Relaxed surfaces of Ba2SrSeO6 (Fm-3m)

Miller indices refer to the conventional cell with roughly a = 8.5 Å. A slab's termination, or an adsorbate's site, needn't be the most stable one. Unless it was free, the lattice is the bulk crystal's, which may come from another functional.

A (110) slab (8 Ba, 24 O, 4 Se and 4 Sr atoms), relaxed in r2SCAN:
40
Lattice="5.9247 0 0 0 8.3787 0 0 0 28.0495" pbc="T T F"
O 2.232 0 8.183
O 3.693 0 8.183
Sr 0 0 9.014
Ba 2.962 1.946 9.74
O 0 2.275 9.731
Se 0 4.189 9.662
O 0 6.104 9.731
Ba 2.962 6.432 9.74
O 1.369 4.189 10.747
O 4.555 4.189 10.747
O 1.668 0 11.273
O 4.257 0 11.273
O 2.962 1.817 12.546
Ba 0 1.972 12.469
Ba 0 6.407 12.469
O 2.962 6.561 12.546
Se 2.962 0 12.56
Sr 2.962 4.189 12.572
O 1.683 0 13.835
O 4.242 0 13.835
O 1.28 4.189 14.214
O 4.645 4.189 14.214
Sr 0 0 15.477
O 0 2.372 15.503
Se 0 4.189 15.49
O 0 6.007 15.503
Ba 2.962 2.218 15.58
Ba 2.962 6.161 15.58
O 1.295 4.189 16.777
O 4.63 4.189 16.777
O 1.593 0 17.303
O 4.332 0 17.303
O 2.962 1.914 18.318
Ba 0 2.243 18.31
Ba 0 6.136 18.31
O 2.962 6.464 18.318
Se 2.962 0 18.388
Sr 2.962 4.189 19.035
O 0.73 4.189 19.867
O 5.194 4.189 19.867

A (100) slab (6 Ba, 18 O, 3 Se and 3 Sr atoms), relaxed in r2SCAN with the first 10 atoms held:
30
Lattice="5.9247 0 0 0 5.9247 0 0 0 26.5564" pbc="T T F"
Se 0 0 12.089
O 1.281 1.281 12.089
O 4.644 1.281 12.089
Sr 2.962 2.962 12.089
O 1.281 4.644 12.089
O 4.644 4.644 12.089
O 0 0 13.901
Ba 2.962 0 14.184
Ba 0 2.962 14.184
O 2.962 2.962 14.467
Sr 0 0 7.648
O 1.723 1.723 7.934
O 4.201 1.723 7.934
O 1.723 4.201 7.934
O 4.201 4.201 7.934
Se 2.962 2.962 8.133
O 2.962 2.962 9.835
Ba 2.962 0 9.944
Ba 0 2.962 9.944
O 0 0 10.203
Sr 0 0 16.318
O 1.682 1.682 16.286
O 4.242 1.682 16.286
Se 2.962 2.962 16.3
O 1.682 4.242 16.286
O 4.242 4.242 16.286
O 2.962 2.962 18.118
Ba 2.962 0 18.245
Ba 0 2.962 18.245
O 0 0 18.652

A (331) slab (24 Ba, 72 O, 12 Se and 12 Sr atoms), relaxed in r2SCAN:
120
Lattice="11.8493 0 0 2.9623 12.9125 0 0 0 27.3333" pbc="T T F"
Sr 11.821 0.431 7.919
O 2.604 11.167 8.139
O 6.643 4.426 8.45
O 11.126 4.316 8.489
O 12.6 4.372 8.517
O 5.174 4.453 8.482
O 8.87 10.72 8.466
Ba 6.243 11.316 8.527
Ba 11.781 11.28 8.553
Se 2.934 8.871 8.869
Se 8.915 8.946 8.88
O 3.058 7.167 9.345
Sr 8.864 4.597 9.392
O 1.674 0.452 9.483
O 10.201 0.567 9.543
Sr 2.982 4.666 9.484
Ba 11.739 6.636 9.549
Ba 6.012 6.668 9.527
O 8.944 6.978 9.491
O 7.624 0.439 9.627
O 4.262 0.472 9.603
O 4.313 9.406 9.757
O 7.511 9.149 9.916
O 10.295 9.191 9.929
O 13.472 9.212 9.934
Ba 5.924 2.596 10.216
O 2.93 2.511 10.512
Ba 11.862 2.802 10.532
O 8.847 2.527 10.572
Se 2.959 0.751 10.787
Se 8.895 0.766 10.818
Ba 2.957 11.693 11.133
O 5.917 11.826 11.104
O 11.949 11.829 11.134
Ba 8.926 11.74 11.176
O 10.576 5.117 11.501
O 1.334 5.177 11.487
O 4.584 5.173 11.469
O 7.198 5.157 11.453
Sr 5.903 9.545 11.703
Sr 11.862 9.538 11.77
O 1.639 0.908 12.01
O 4.19 0.948 12.095
O 7.643 0.896 12.123
O 10.194 0.962 12.061
Ba 8.884 7.331 12.186
O 5.894 7.229 12.264
O 11.842 7.211 12.281
Ba 2.953 7.352 12.317
Se 5.907 5.431 12.697
Se 11.871 5.444 12.751
Ba 8.853 3.416 13.148
O 5.904 3.69 13.122
Ba 2.99 3.425 13.154
O 11.912 3.691 13.177
O 7.585 9.841 13.345
O 10.145 9.891 13.342
O 4.25 9.87 13.359
O 13.546 9.865 13.389
Sr 5.912 1.38 13.644
Sr 11.862 1.339 13.689
O 7.191 5.766 13.944
O 10.591 5.74 13.992
O 4.637 5.761 13.975
O 13.152 5.79 13.988
O 2.983 11.941 14.211
O 8.824 11.94 14.156
Ba 5.897 12.206 14.179
Ba 11.884 12.215 14.186
Se 2.98 10.2 14.637
Se 8.866 10.187 14.582
Ba 5.934 8.279 15.017
Ba 11.853 8.3 15.147
O 2.993 8.402 15.07
O 8.894 8.42 15.052
O 1.734 1.771 15.238
O 10.131 1.823 15.21
O 4.285 1.81 15.324
O 7.58 1.756 15.273
Sr 2.984 6.086 15.63
Sr 8.874 6.093 15.563
O 7.553 10.454 15.847
O 10.161 10.514 15.833
O 4.303 10.458 15.865
O 13.538 10.474 15.881
O 2.97 3.805 16.229
O 8.787 3.801 16.199
Ba 5.93 3.938 16.201
Ba 11.81 3.891 16.158
Se 2.965 1.967 16.546
Se 8.879 1.952 16.515
O 2.995 0.207 16.822
O 8.927 0.191 16.761
Ba 8.874 12.828 16.801
Ba 11.85 0.123 17.117
O 7.264 6.419 17.4
O 10.442 6.44 17.404
O 13.225 6.482 17.418
O 4.574 6.225 17.577
O 1.662 2.246 17.73
O 10.15 2.279 17.707
O 7.573 2.151 17.79
O 11.793 8.653 17.842
Ba 2.875 8.963 17.806
Ba 8.998 8.995 17.785
Sr 5.905 10.965 17.849
O 4.251 2.266 17.851
Sr 11.872 11.034 17.942
O 5.829 8.464 17.988
Se 11.821 6.685 18.454
Se 5.953 6.76 18.465
Ba 2.644 4.315 18.806
Ba 8.955 4.351 18.781
O 8.136 11.259 18.816
O 9.61 11.315 18.844
O 11.867 4.911 18.868
O 3.713 11.178 18.851
O 14.094 11.205 18.884
O 6.283 4.464 19.194
Sr 5.953 2.288 19.414

A (210) slab (12 Ba, 36 O, 6 Se and 6 Sr atoms), relaxed in r2SCAN:
60
Lattice="8.3787 0 0 -4.1894 9.3677 0 0 0 27.0412" pbc="T T F"
Ba 2.101 8.868 8.094
O 4.073 4.051 8.213
O -0.533 1.292 8.683
O 2.263 5.635 8.849
Sr -0.142 5.735 8.826
Se 4.076 5.533 9.05
O 5.875 5.547 9.032
O 4.282 0.84 9.141
O 4.084 7.276 9.107
Ba 2.132 2.644 9.681
Ba 6.196 2.781 9.85
O 0.038 7.727 9.936
Sr -4.111 9.333 10.573
Se 4.196 0.013 10.717
O 4.004 5.085 10.697
O 2.41 0.055 10.758
O -0.003 4.473 10.826
O 1.844 9.311 10.786
O 4.229 1.642 11.547
Ba -2.071 6.603 11.69
Ba 1.983 6.59 11.678
O -0.009 2.075 11.829
O -0.021 8.573 12.346
Se -0.007 3.735 12.539
O 1.795 3.738 12.539
O 6.557 3.763 12.535
Sr 4.171 3.732 12.625
O 4.215 8.207 12.809
O -0.016 5.417 13.236
Ba 2.057 0.948 13.541
Ba 6.322 0.925 13.5
O 4.206 5.824 13.806
O -0.026 3.034 14.232
Sr 0.019 7.51 14.417
O -2.368 7.478 14.506
O 2.395 7.504 14.503
Se 4.196 7.506 14.502
O 4.21 2.668 14.696
O 4.198 9.166 15.212
Ba 6.261 4.638 15.351
Ba 2.207 4.651 15.363
O 4.15 0.231 15.494
O 4.193 6.768 16.215
O 5.969 1.819 16.283
O 2.345 1.93 16.255
Se 4.183 1.861 16.324
O 0.185 6.156 16.344
Sr -0.078 1.908 16.469
O 4.152 3.515 17.105
Ba -2.006 8.46 17.191
Ba 2.057 8.597 17.361
O 4.096 1.033 17.9
O 0.106 3.966 17.935
O -1.685 5.694 18.009
Se 0.113 5.708 17.991
Sr 4.331 5.507 18.216
O 1.927 5.606 18.192
O 0.533 0.581 18.358
O 0.116 7.19 18.828
Ba 2.089 2.373 18.947
